Relaxed structures from a DFT study of the reaction O-H* + Hf(NEtMe)4 → O-Hf(NEtMe)3* + HNEtMe (first ligand exchange) on hydroxylated monoclinic ZrO2(-111), with 2.3 terminal OH, 2.3 bridging OH and 2.3 H2O per nm²

They can include metastable forms and reference structures, such as a clean host or a free molecule. Learned potentials proposed many of the starting structures, and made any amorphous part.

A slab (C9H47HfN3O84Zr36), relaxed in r2SCAN+rVV10 with the first 54 atoms held:
180
Lattice="11.9703 0 0 -4.9808 11.1149 0 0 0 30" pbc="T T F"
H 5.86 0.413 6.001
H 0.212 4.119 6
H 6.529 7.819 6
H 2.756 1.686 6.136
H 9.077 5.382 6.142
H 3.428 9.094 6.138
O 3.111 2.58 6.241
H 2.304 3.185 6.204
O -2.541 6.278 6.242
H 8.622 6.88 6.203
O 3.781 9.988 6.242
H 2.974 10.592 6.203
O 6.649 0.411 6.551
O 0.999 4.117 6.552
O 7.317 7.815 6.551
H 7.423 2.475 6.791
H 1.771 6.178 6.793
H -3.879 9.885 6.791
O 7.936 3.178 7.227
O 2.284 6.882 7.227
O -3.366 10.587 7.227
O 10.723 0.509 7.805
O 5.073 4.215 7.805
O -0.578 7.92 7.805
O 4.259 0.51 7.94
O -1.391 4.214 7.941
O 4.928 7.92 7.941
Zr 9.599 2.321 8.351
Zr 3.822 2.596 8.441
Zr 3.948 6.026 8.35
Zr -1.828 6.301 8.441
Zr -1.702 9.731 8.35
Zr 4.492 10.006 8.441
O 8.315 0.715 8.514
O 2.665 4.42 8.515
O -2.986 8.125 8.513
Zr 6.312 0.16 8.611
O 1.773 2 8.566
Zr 0.662 3.865 8.612
O 8.094 5.705 8.568
Zr 6.982 7.569 8.611
O 2.442 9.41 8.565
Zr 0.514 0.441 8.912
Zr 6.833 4.146 8.912
Zr 1.183 7.851 8.912
O 5.869 2.146 9.228
O 0.219 5.851 9.228
O 6.539 9.556 9.228
O -0.573 2.288 9.497
O 5.747 5.994 9.497
O 0.096 9.698 9.497
O 8.567 3.174 9.825
O 2.917 6.88 9.825
O -2.733 10.584 9.825
O 3.771 2.905 10.494
O -1.87 6.606 10.492
O 4.444 10.311 10.484
O 6.674 0.197 10.87
O 1.028 3.921 10.888
O 7.348 7.605 10.879
O 6.538 4.039 11.048
O 0.22 0.348 11.053
O 0.892 7.736 11.052
Zr 5.515 2.045 11.392
Zr -0.133 5.749 11.406
Zr 6.191 9.454 11.393
O 4.248 0.462 11.641
O -1.407 4.155 11.622
Zr 6.059 6.051 11.648
O 4.913 7.868 11.637
Zr -0.259 2.366 11.705
Zr 0.415 9.754 11.655
O 4.075 5.447 11.841
Zr 2.937 7.263 11.847
Zr -2.716 10.985 11.839
O 9.75 1.731 11.88
Zr 8.6 3.552 11.851
O -1.557 9.143 11.857
Zr 8.469 0.14 12.061
Zr 2.815 3.858 12.083
Zr -2.819 7.557 12.068
O 1.783 1.882 12.437
O 8.112 5.56 12.431
O 2.46 9.266 12.44
O 7.311 1.992 12.598
O -3.987 9.42 12.586
O 1.649 5.7 12.67
O 4.563 3.011 12.98
O -1.077 6.636 13.003
O 5.221 10.384 12.968
O 6.067 6.414 13.672
O 0.432 10.127 13.67
O -0.204 2.832 13.753
O 8.923 3.585 14.015
O 3.273 7.325 14.008
O -2.384 11.051 13.979
O 8.114 0.033 14.213
O -3.191 7.496 14.203
O 2.481 3.773 14.267
Zr 7.832 5.462 14.542
Zr 1.503 1.769 14.589
Zr 2.164 9.172 14.59
O 0.226 0.177 14.822
Zr 7.68 2.016 14.819
O 0.89 7.592 14.838
Zr -3.64 9.462 14.817
O 5.669 1.484 14.896
O 6.585 3.899 14.918
Zr 2.068 5.751 14.88
O 6.334 8.879 14.94
Zr 4.539 3.297 15.02
Zr 5.178 10.709 15.007
Zr -1.139 7.118 15.051
Zr -0.595 11.019 15.138
Zr 5.065 7.303 15.154
Zr -1.305 3.557 15.343
O 9.707 1.655 15.532
O -2.334 5.441 15.491
O 4.08 5.386 15.547
O -1.591 9.143 15.503
O 0.15 5.18 15.578
O 3.287 1.692 15.691
O 3.933 9.104 15.687
O 1.072 10.167 16.24
O 0.454 2.518 16.263
O 6.753 6.444 16.252
H 1.588 10.892 16.649
H 7.26 7.175 16.653
O 7.295 1.597 16.87
O -3.964 9.15 16.889
O 1.998 6.146 17.04
H 0.844 2.847 17.11
H 6.128 2.611 17.213
O 5.363 3.277 17.208
O -0.891 7.074 17.187
H 6.723 10.093 17.23
O 5.924 10.708 17.192
H 11.272 0.487 17.267
H 5.784 4.145 17.283
H 8.067 1.576 17.442
H 3.067 4.007 17.392
H -3.168 9.146 17.429
H 8.295 4.112 17.507
H 2.837 6.023 17.494
H -0.678 7.931 17.567
N -1.564 3.939 17.747
H 9.152 5.624 17.703
Hf 0.201 5.355 17.86
H 9.641 1.98 18.086
C 9.111 4.601 18.069
H -0.591 2.151 18.275
H 3.085 2.525 18.307
C 10.434 2.649 18.443
C 2.817 3.584 18.361
N 1.421 3.813 18.668
H 3.487 4.045 19.109
H 2.193 8.126 19.213
H 0.824 1.193 19.381
H 10.311 2.748 19.524
C 8.723 4.614 19.546
N 0.124 6.383 19.646
H -1.857 7.084 19.565
H 7.914 5.332 19.691
H 8.369 3.645 19.9
H -0.675 8.353 19.897
C 1.123 3.272 19.996
H 2.39 1.501 20.129
H 2.053 5.782 20.143
C -0.918 7.293 20.078
C 1.332 1.766 20.16
H 9.565 4.922 20.171
H 0.099 3.537 20.265
C 2.006 7.919 20.27
C 1.338 6.554 20.438
H 1.763 3.774 20.74
H 1.393 8.729 20.668
H 2.961 7.942 20.801
H 0.941 1.44 21.125
H -1.101 7.196 21.159
H 1.118 6.387 21.506

A slab (C9H47HfN3O84Zr36), relaxed in r2SCAN+rVV10 with the first 54 atoms held:
180
Lattice="11.9703 0 0 -4.9808 11.1149 0 0 0 30" pbc="T T F"
H 5.86 0.413 6.001
H 0.212 4.119 6
H 6.529 7.819 6
H 2.756 1.686 6.136
H 9.077 5.382 6.142
H 3.428 9.094 6.138
O 3.111 2.58 6.241
H 2.304 3.185 6.204
O -2.541 6.278 6.242
H 8.622 6.88 6.203
O 3.781 9.988 6.242
H 2.974 10.592 6.203
O 6.649 0.411 6.551
O 0.999 4.117 6.552
O 7.317 7.815 6.551
H 7.423 2.475 6.791
H 1.771 6.178 6.793
H -3.879 9.885 6.791
O 7.936 3.178 7.227
O 2.284 6.882 7.227
O -3.366 10.587 7.227
O 10.723 0.509 7.805
O 5.073 4.215 7.805
O -0.578 7.92 7.805
O 4.259 0.51 7.94
O -1.391 4.214 7.941
O 4.928 7.92 7.941
Zr 9.599 2.321 8.351
Zr 3.822 2.596 8.441
Zr 3.948 6.026 8.35
Zr -1.828 6.301 8.441
Zr -1.702 9.731 8.35
Zr 4.492 10.006 8.441
O 8.315 0.715 8.514
O 2.665 4.42 8.515
O -2.986 8.125 8.513
Zr 6.312 0.16 8.611
O 1.773 2 8.566
Zr 0.662 3.865 8.612
O 8.094 5.705 8.568
Zr 6.982 7.569 8.611
O 2.442 9.41 8.565
Zr 0.514 0.441 8.912
Zr 6.833 4.146 8.912
Zr 1.183 7.851 8.912
O 5.869 2.146 9.228
O 0.219 5.851 9.228
O 6.539 9.556 9.228
O -0.573 2.288 9.497
O 5.747 5.994 9.497
O 0.096 9.698 9.497
O 8.567 3.174 9.825
O 2.917 6.88 9.825
O -2.733 10.584 9.825
O 3.771 2.905 10.494
O -1.87 6.604 10.491
O 4.443 10.311 10.484
O 6.674 0.198 10.87
O 1.028 3.92 10.888
O 7.347 7.604 10.878
O 6.539 4.039 11.048
O 0.22 0.348 11.053
O 0.893 7.736 11.052
Zr 5.514 2.045 11.393
Zr -0.131 5.747 11.404
Zr 6.19 9.454 11.393
O 4.248 0.462 11.641
O -1.406 4.155 11.624
Zr 6.059 6.051 11.649
O 4.913 7.867 11.64
Zr -0.26 2.366 11.706
Zr 0.415 9.753 11.654
O 4.074 5.447 11.839
Zr 2.936 7.261 11.849
Zr -2.715 10.984 11.837
O 9.749 1.732 11.878
Zr 8.6 3.552 11.852
O -1.557 9.142 11.855
Zr 8.469 0.14 12.062
Zr 2.815 3.86 12.085
Zr -2.819 7.556 12.066
O 1.783 1.883 12.436
O 8.111 5.56 12.433
O 2.462 9.265 12.44
O 7.311 1.993 12.6
O -3.988 9.419 12.584
O 1.648 5.698 12.672
O 4.563 3.012 12.98
O -1.077 6.635 13
O 5.223 10.388 12.968
O 6.063 6.407 13.675
O 0.432 10.126 13.668
O -0.205 2.826 13.755
O 8.924 3.587 14.019
O 3.272 7.322 14.01
O -2.386 11.048 13.974
O 8.115 0.034 14.214
O -3.192 7.495 14.199
O 2.479 3.774 14.268
Zr 7.831 5.462 14.545
Zr 1.504 1.766 14.582
Zr 2.165 9.17 14.589
O 0.227 0.177 14.831
Zr 7.681 2.016 14.822
O 0.891 7.59 14.831
Zr -3.641 9.46 14.814
O 5.671 1.484 14.898
O 6.584 3.898 14.927
Zr 2.061 5.75 14.893
O 6.332 8.877 14.935
Zr 4.539 3.298 15.02
Zr -1.14 7.117 15.044
Zr 5.178 10.709 15.008
Zr -0.595 11.018 15.134
Zr 5.063 7.3 15.157
Zr -1.304 3.561 15.348
O 9.709 1.654 15.538
O -2.336 5.446 15.497
O -1.594 9.144 15.499
O 0.147 5.176 15.585
O 4.074 5.386 15.559
O 3.287 1.688 15.681
O 3.933 9.104 15.686
O 1.068 10.163 16.239
O 0.458 2.518 16.262
O 6.754 6.449 16.253
H 7.261 7.185 16.647
H 1.585 10.885 16.652
O 7.298 1.597 16.873
O -3.966 9.129 16.885
H 0.847 2.867 17.09
O 1.985 6.15 17.061
H 6.119 2.596 17.213
O 5.347 3.252 17.209
O -0.858 7.098 17.166
H 6.719 10.075 17.231
O 5.919 10.689 17.197
H 11.263 0.467 17.291
H 2.916 3.851 17.265
H 5.756 4.124 17.302
H 8.075 1.581 17.439
H -3.167 9.122 17.421
H 8.304 4.078 17.484
H 2.824 5.997 17.504
H -0.652 7.963 17.534
N -1.554 3.928 17.74
H 9.139 5.597 17.704
Hf 0.183 5.376 17.901
C 9.109 4.57 18.06
H 9.668 1.976 18.151
H -0.555 2.148 18.269
H 2.955 2.462 18.329
C 2.768 3.544 18.298
C 10.475 2.652 18.462
N 1.434 3.895 18.739
H 3.559 4.02 18.892
H -1.998 7.137 19.314
H 10.395 2.777 19.543
C 8.703 4.56 19.531
H 7.873 5.256 19.672
N -0.072 6.376 19.691
H 0.921 2.171 19.854
H 8.37 3.579 19.872
C 1.138 3.24 20.018
C -1.171 7.268 20.011
H -0.859 8.327 19.974
H 9.528 4.885 20.17
H 1.905 6.021 20.223
H 0.225 3.684 20.425
H 1.377 7.677 20.479
C 1.064 6.623 20.574
H 3.111 2.719 20.794
H -1.569 7.093 21.018
C 2.24 3.312 21.075
H 2.572 4.333 21.259
H 1.86 2.91 22.017
C 0.811 6.326 22.051
H 0.43 5.311 22.183
H 0.091 7.019 22.486
H 1.739 6.419 22.62

A slab (C9H47HfN3O84Zr36), relaxed in r2SCAN+rVV10 with the first 54 atoms held:
180
Lattice="11.9703 0 0 -4.9808 11.1149 0 0 0 30" pbc="T T F"
H 5.86 0.413 6.001
H 0.212 4.119 6
H 6.529 7.819 6
H 2.756 1.686 6.136
H 9.077 5.382 6.142
H 3.428 9.094 6.138
O 3.111 2.58 6.241
H 2.304 3.185 6.204
O -2.541 6.278 6.242
H 8.622 6.88 6.203
O 3.781 9.988 6.242
H 2.974 10.592 6.203
O 6.649 0.411 6.551
O 0.999 4.117 6.552
O 7.317 7.815 6.551
H 7.423 2.475 6.791
H 1.771 6.178 6.793
H -3.879 9.885 6.791
O 7.936 3.178 7.227
O 2.284 6.882 7.227
O -3.366 10.587 7.227
O 10.723 0.509 7.805
O 5.073 4.215 7.805
O -0.578 7.92 7.805
O 4.259 0.51 7.94
O -1.391 4.214 7.941
O 4.928 7.92 7.941
Zr 9.599 2.321 8.351
Zr 3.822 2.596 8.441
Zr 3.948 6.026 8.35
Zr -1.828 6.301 8.441
Zr -1.702 9.731 8.35
Zr 4.492 10.006 8.441
O 8.315 0.715 8.514
O 2.665 4.42 8.515
O -2.986 8.125 8.513
Zr 6.312 0.16 8.611
O 1.773 2 8.566
Zr 0.662 3.865 8.612
O 8.094 5.705 8.568
Zr 6.982 7.569 8.611
O 2.442 9.41 8.565
Zr 0.514 0.441 8.912
Zr 6.833 4.146 8.912
Zr 1.183 7.851 8.912
O 5.869 2.146 9.228
O 0.219 5.851 9.228
O 6.539 9.556 9.228
O -0.573 2.288 9.497
O 5.747 5.994 9.497
O 0.096 9.698 9.497
O 8.567 3.174 9.825
O 2.917 6.88 9.825
O -2.733 10.584 9.825
O 3.771 2.905 10.494
O -1.87 6.605 10.492
O 4.443 10.311 10.484
O 6.674 0.198 10.87
O 1.028 3.92 10.888
O 7.347 7.605 10.879
O 6.538 4.039 11.048
O 0.22 0.348 11.053
O 0.892 7.736 11.052
Zr 5.514 2.046 11.393
Zr -0.132 5.748 11.405
Zr 6.19 9.454 11.392
O 4.248 0.462 11.641
O -1.407 4.155 11.623
Zr 6.059 6.05 11.649
O 4.913 7.867 11.639
Zr -0.26 2.367 11.705
Zr 0.415 9.753 11.654
O 4.075 5.446 11.84
Zr 2.936 7.261 11.849
Zr -2.716 10.984 11.837
O 9.749 1.732 11.879
Zr 8.6 3.552 11.851
O -1.556 9.142 11.856
Zr 8.469 0.141 12.062
Zr 2.815 3.86 12.084
Zr -2.819 7.556 12.066
O 1.783 1.882 12.435
O 8.111 5.56 12.432
O 2.461 9.265 12.439
O 7.311 1.993 12.6
O -3.987 9.419 12.585
O 1.648 5.699 12.67
O 4.564 3.011 12.981
O -1.077 6.635 13.001
O 5.221 10.386 12.968
O 6.064 6.408 13.674
O 0.433 10.128 13.669
O -0.204 2.829 13.752
O 8.922 3.588 14.018
O 3.273 7.323 14.01
O -2.384 11.05 13.975
O 8.114 0.033 14.214
O -3.191 7.496 14.199
O 2.48 3.773 14.267
Zr 7.832 5.463 14.544
Zr 1.505 1.767 14.583
Zr 2.165 9.171 14.588
O 0.227 0.177 14.821
Zr 7.681 2.017 14.821
O 0.89 7.591 14.828
Zr -3.641 9.461 14.813
O 5.67 1.485 14.899
O 6.584 3.899 14.926
Zr 2.062 5.749 14.89
O 6.333 8.878 14.937
Zr 4.539 3.298 15.022
Zr -1.138 7.117 15.047
Zr 5.178 10.709 15.007
Zr -0.595 11.018 15.134
Zr 5.063 7.3 15.155
Zr -1.302 3.561 15.343
O 9.708 1.655 15.533
O -2.333 5.447 15.493
O -1.593 9.144 15.5
O 0.147 5.175 15.581
O 4.075 5.387 15.557
O 3.287 1.69 15.686
O 3.934 9.104 15.688
O 1.07 10.163 16.239
O 0.453 2.51 16.261
O 6.756 6.449 16.253
H 7.261 7.187 16.646
H 1.587 10.887 16.649
O 7.297 1.592 16.873
O -3.966 9.139 16.886
O 1.972 6.154 17.045
H 0.843 2.854 17.094
H 6.124 2.597 17.214
O 5.353 3.256 17.212
O -0.861 7.095 17.178
H 6.727 10.089 17.228
O 5.933 10.712 17.192
H 11.291 0.487 17.254
H 5.765 4.126 17.304
H 8.073 1.575 17.442
H 3.053 4.034 17.396
H 8.306 4.069 17.395
H -3.168 9.132 17.424
H 2.802 6.074 17.522
H -0.637 7.958 17.541
N -1.563 3.931 17.741
H 9.112 5.588 17.701
Hf 0.183 5.373 17.901
C 9.08 4.549 18.022
H 9.686 1.957 18.097
H 2.967 2.472 18.169
H -0.551 2.171 18.285
C 2.79 3.54 18.328
C 10.462 2.648 18.449
N 1.425 3.852 18.699
H 3.514 3.869 19.092
H -2.033 6.944 19.311
H 0.791 1.233 19.463
H 10.337 2.755 19.529
C 8.602 4.481 19.47
H 7.759 5.165 19.593
H 2.511 7.426 19.596
N -0.038 6.354 19.71
H 8.261 3.485 19.755
H 2.705 5.681 19.846
C 1.157 3.316 20.036
C -1.239 7.109 20.038
H 2.401 1.527 20.116
H -1.04 8.194 20.08
C 1.351 1.808 20.203
H 9.388 4.786 20.164
H 0.143 3.596 20.332
C 2.387 6.612 20.315
H 1.832 3.81 20.755
C 0.942 6.541 20.783
H -1.633 6.825 21.024
H 1.01 1.501 21.193
H 3.048 6.802 21.163
H 0.715 7.488 21.29
H 0.834 5.762 21.553

A slab (C9H47HfN3O84Zr36), relaxed in r2SCAN+rVV10 with the first 54 atoms held:
180
Lattice="11.9703 0 0 -4.9808 11.1149 0 0 0 30" pbc="T T F"
H 5.86 0.413 6.001
H 0.212 4.119 6
H 6.529 7.819 6
H 2.756 1.686 6.136
H 9.077 5.382 6.142
H 3.428 9.094 6.138
O 3.111 2.58 6.241
H 2.304 3.185 6.204
O -2.541 6.278 6.242
H 8.622 6.88 6.203
O 3.781 9.988 6.242
H 2.974 10.592 6.203
O 6.649 0.411 6.551
O 0.999 4.117 6.552
O 7.317 7.815 6.551
H 7.423 2.475 6.791
H 1.771 6.178 6.792
H -3.879 9.885 6.791
O 7.936 3.178 7.227
O 2.284 6.882 7.227
O -3.366 10.587 7.227
O 10.723 0.509 7.805
O 5.073 4.215 7.805
O -0.578 7.92 7.805
O 4.259 0.51 7.94
O -1.391 4.214 7.941
O 4.928 7.92 7.941
Zr 9.599 2.321 8.351
Zr 3.822 2.596 8.441
Zr 3.948 6.026 8.35
Zr -1.828 6.301 8.441
Zr -1.702 9.731 8.35
Zr 4.492 10.006 8.441
O 8.315 0.715 8.514
O 2.665 4.42 8.515
O -2.986 8.125 8.513
Zr 6.312 0.16 8.612
O 1.773 2 8.566
Zr 0.662 3.864 8.612
O 8.094 5.704 8.568
Zr 6.982 7.569 8.612
O 2.442 9.41 8.565
Zr 0.514 0.441 8.912
Zr 6.834 4.146 8.912
Zr 1.183 7.85 8.912
O 5.869 2.146 9.228
O 0.219 5.851 9.228
O 6.539 9.556 9.228
O -0.573 2.288 9.497
O 5.747 5.994 9.497
O 0.096 9.698 9.497
O 8.567 3.174 9.825
O 2.917 6.88 9.825
O -2.733 10.584 9.825
O 3.768 2.895 10.491
O -1.874 6.609 10.491
O 4.449 10.303 10.482
O 6.678 0.187 10.879
O 1.021 3.91 10.876
O 7.345 7.615 10.873
O 0.217 0.332 11.046
O 0.891 7.737 11.048
O 6.542 4.049 11.054
Zr 5.514 2.042 11.393
Zr -0.13 5.755 11.405
Zr 6.198 9.442 11.392
Zr -0.262 2.345 11.648
O -1.41 4.172 11.644
O 4.914 7.862 11.637
O 4.257 0.454 11.658
Zr 6.066 6.066 11.697
Zr 0.413 9.742 11.662
Zr 8.579 3.59 11.848
O -1.563 9.148 11.824
Zr -2.711 10.965 11.841
O 9.732 1.739 11.867
O 4.092 5.432 11.854
Zr 2.951 7.243 11.862
Zr 8.48 0.137 12.039
Zr 2.812 3.86 12.067
Zr -2.83 7.563 12.068
O 1.788 1.861 12.435
O 8.106 5.597 12.441
O 2.465 9.237 12.453
O 7.303 2.011 12.594
O 1.666 5.703 12.625
O -3.984 9.401 12.61
O 4.56 2.999 12.976
O -1.084 6.725 12.984
O 5.223 10.351 12.971
O -0.243 2.749 13.655
O 6.075 6.465 13.717
O 0.415 10.051 13.697
O 8.849 3.653 14.009
O -2.355 11.016 13.984
O 3.299 7.273 14.091
O 8.105 0.036 14.171
O 2.451 3.736 14.233
O -3.185 7.48 14.257
Zr 1.46 1.744 14.56
Zr 7.811 5.604 14.638
Zr 2.187 9.14 14.584
O 0.211 0.198 14.667
Zr 7.703 1.95 14.784
O 5.64 1.43 14.909
O 6.555 3.844 14.916
O 0.014 5.166 14.896
Zr 2.019 5.703 14.929
Zr -3.591 9.481 14.872
Zr 4.401 3.195 15.015
Zr -1.111 7.009 15.035
O 0.949 7.57 15.007
Zr 5.209 10.754 14.993
Zr -1.3 3.624 15.107
O 6.418 8.903 15.176
Zr -0.597 10.951 15.172
Zr 5.075 7.359 15.334
O 9.711 1.691 15.439
O -1.544 9.034 15.535
O 3.957 9.216 15.623
O 3.216 1.655 15.691
O 4.048 5.273 15.721
O -2.368 5.423 15.692
H 6.433 3.923 15.89
O 0.32 2.694 16.245
O 6.603 6.113 16.236
O 1.106 10.144 16.265
H 0.831 3.399 16.697
H 1.617 10.875 16.661
O 7.359 1.689 16.846
O -3.605 10.179 16.833
O 1.561 5.27 16.926
O 5.289 3.306 17.029
O 11.01 0.076 17.124
H 11.222 1.022 17.061
H 5.978 2.623 17.237
H 6.94 10.752 17.189
H 0.315 6.238 17.279
O -0.456 6.898 17.263
H 2.552 7.422 17.301
H 8.143 1.702 17.404
H -0.052 7.757 17.44
H -2.987 9.797 17.46
H 2.288 5.206 17.583
N 4.638 7.371 17.67
Hf 5.213 5.261 17.765
H 3.036 2.88 17.906
H 6.629 7.99 17.931
H 3.236 8.945 17.868
H 8.179 6.302 17.99
C 3.289 7.858 17.979
H 5.44 9.284 17.962
C 5.638 8.266 18.301
C 2.924 3.33 18.891
H 8.933 4.994 18.902
C 8.114 5.729 18.914
N 3.601 4.621 18.962
N 6.822 5.073 19.016
H 2.968 7.6 18.991
H 1.846 3.436 19.093
H 3.318 2.61 19.621
H 7.607 3.298 19.82
H 8.306 6.411 19.754
C 5.651 8.265 19.825
H 5.869 3.51 20.012
C 6.825 4.043 20.05
H 2.15 5.682 20.077
C 3.199 5.346 20.168
H 3.81 6.249 20.249
H 5.907 7.279 20.218
H 4.688 8.572 20.238
H 6.399 8.978 20.179
H 2.61 3.745 21.529
C 3.329 4.563 21.473
C 7.054 4.568 21.465
H 4.329 4.145 21.587
H 8.047 5.004 21.574
H 6.318 5.334 21.716
H 6.966 3.757 22.192
H 3.14 5.226 22.319

A slab (C9H47HfN3O84Zr36), relaxed in r2SCAN+rVV10 with the first 54 atoms held:
180
Lattice="11.9703 0 0 -4.9808 11.1149 0 0 0 30" pbc="T T F"
H 5.86 0.413 6.001
H 0.212 4.119 6
H 6.529 7.819 6
H 2.756 1.686 6.136
H 9.077 5.382 6.142
H 3.428 9.094 6.138
O 3.111 2.58 6.241
H 2.304 3.185 6.204
O -2.541 6.278 6.242
H 8.622 6.88 6.203
O 3.781 9.988 6.242
H 2.974 10.592 6.203
O 6.649 0.411 6.551
O 0.999 4.117 6.552
O 7.317 7.815 6.551
H 7.423 2.475 6.791
H 1.771 6.178 6.793
H -3.879 9.885 6.791
O 7.936 3.178 7.227
O 2.284 6.882 7.227
O -3.366 10.587 7.227
O 10.723 0.509 7.805
O 5.073 4.215 7.805
O -0.578 7.92 7.805
O 4.259 0.51 7.94
O -1.391 4.214 7.941
O 4.928 7.92 7.941
Zr 9.599 2.321 8.351
Zr 3.822 2.596 8.441
Zr 3.948 6.026 8.35
Zr -1.828 6.301 8.441
Zr -1.702 9.731 8.35
Zr 4.492 10.006 8.441
O 8.315 0.715 8.514
O 2.665 4.42 8.515
O -2.986 8.125 8.513
Zr 6.312 0.16 8.611
O 1.773 2 8.566
Zr 0.662 3.865 8.612
O 8.094 5.705 8.568
Zr 6.982 7.569 8.611
O 2.442 9.41 8.565
Zr 0.514 0.441 8.912
Zr 6.833 4.146 8.912
Zr 1.183 7.851 8.912
O 5.869 2.146 9.228
O 0.219 5.851 9.228
O 6.539 9.556 9.228
O -0.573 2.288 9.497
O 5.747 5.994 9.497
O 0.096 9.698 9.497
O 8.567 3.174 9.825
O 2.917 6.88 9.825
O -2.733 10.584 9.825
O 3.77 2.896 10.497
O -1.878 6.6 10.493
O 4.441 10.303 10.492
O 6.674 0.201 10.879
O 1.026 3.903 10.883
O 7.344 7.607 10.877
O 0.221 0.337 11.049
O 6.543 4.039 11.049
O 0.889 7.742 11.048
Zr 5.509 2.046 11.403
Zr -0.13 5.747 11.401
Zr 6.188 9.451 11.399
O 4.246 0.457 11.654
Zr -0.257 2.348 11.665
O -1.403 4.163 11.651
Zr 6.064 6.05 11.66
O 4.919 7.866 11.659
Zr 0.413 9.755 11.656
O 9.734 1.736 11.843
Zr 8.592 3.56 11.845
O 4.087 5.439 11.839
Zr 2.938 7.257 11.847
O -1.564 9.146 11.841
Zr -2.714 10.967 11.845
Zr 8.472 0.145 12.071
Zr 2.826 3.853 12.09
Zr -2.829 7.56 12.074
O 8.106 5.566 12.448
O 2.456 9.266 12.443
O 1.786 1.862 12.453
O 7.309 1.997 12.621
O 1.661 5.7 12.617
O -3.994 9.408 12.606
O 4.573 2.995 12.994
O -1.082 6.704 12.983
O 5.236 10.41 12.982
O -0.253 2.712 13.697
O 6.063 6.395 13.694
O 0.423 10.12 13.685
O 8.916 3.613 14.002
O 3.265 7.313 14.003
O -2.393 11.011 13.997
O 8.113 0.037 14.227
O -3.185 7.463 14.229
O 2.478 3.755 14.254
Zr 1.497 1.753 14.587
Zr 7.82 5.463 14.588
Zr 2.173 9.159 14.585
Zr 7.663 2.021 14.833
O 0.242 0.191 14.93
O 6.581 3.884 14.948
Zr 2.021 5.731 14.879
O 0.915 7.597 14.923
Zr -3.634 9.437 14.864
O 5.67 1.469 15.001
O 0.018 5.173 14.976
Zr -1.134 7.012 15.027
O 6.331 8.884 14.956
Zr 5.182 10.711 15.026
Zr 4.528 3.298 15.065
Zr -1.277 3.586 15.182
Zr 5.049 7.286 15.17
Zr -0.607 10.977 15.162
O 9.711 1.671 15.539
O 4.064 5.402 15.584
O -1.584 9.091 15.555
O 3.257 1.674 15.671
O -2.383 5.415 15.671
O 3.929 9.1 15.697
O 0.404 2.717 16.28
O 6.742 6.457 16.264
O 1.062 10.103 16.261
H 0.912 3.419 16.722
H 7.253 7.171 16.686
H 1.565 10.796 16.725
O 7.415 1.606 16.929
O 1.664 5.486 16.946
O -3.973 9.171 16.927
O 5.07 3.344 17.228
O -0.444 7.03 17.241
O 5.884 10.731 17.244
H 11.224 0.51 17.345
H 8.305 1.535 17.303
H 8.229 3.994 17.329
H 0.363 6.424 17.282
H -0.09 7.925 17.344
H 6.687 10.125 17.282
H 4.85 4.258 17.455
H 2.441 5.518 17.511
H -3.176 9.166 17.466
H 3.344 1.074 17.902
H 9.824 3.577 18.005
C 8.79 3.902 18.263
Hf 6.211 2.372 18.675
H 8.889 4.926 18.654
H -0.555 10.02 18.665
C 3.257 0.697 18.926
H 1.774 9.776 18.854
H 2.313 0.151 19.002
N 5.708 0.466 19.203
N 8.136 3.005 19.188
H 6.301 5.107 19.234
C -0.557 10.919 19.31
H 7.766 0.018 19.363
C 1.81 10.659 19.509
H 3.192 1.565 19.584
H 4.624 5.46 19.665
C 5.527 4.913 19.989
N 5.31 3.488 20.149
H -0.701 10.544 20.337
C 8.645 3.199 20.536
H 9.745 3.254 20.5
H 2.578 3.494 20.477
H 1.766 10.307 20.55
H 8.309 4.171 20.938
H 5.87 5.388 20.92
H 8.687 1.139 21.199
C 4.549 3.164 21.337
H 4.485 2.074 21.411
C 3.143 3.764 21.373
H 3.176 4.853 21.433
H 7.158 1.972 21.525
C 8.244 2.092 21.494
H 2.595 3.403 22.246
H 5.092 3.504 22.237
H 8.581 2.324 22.506
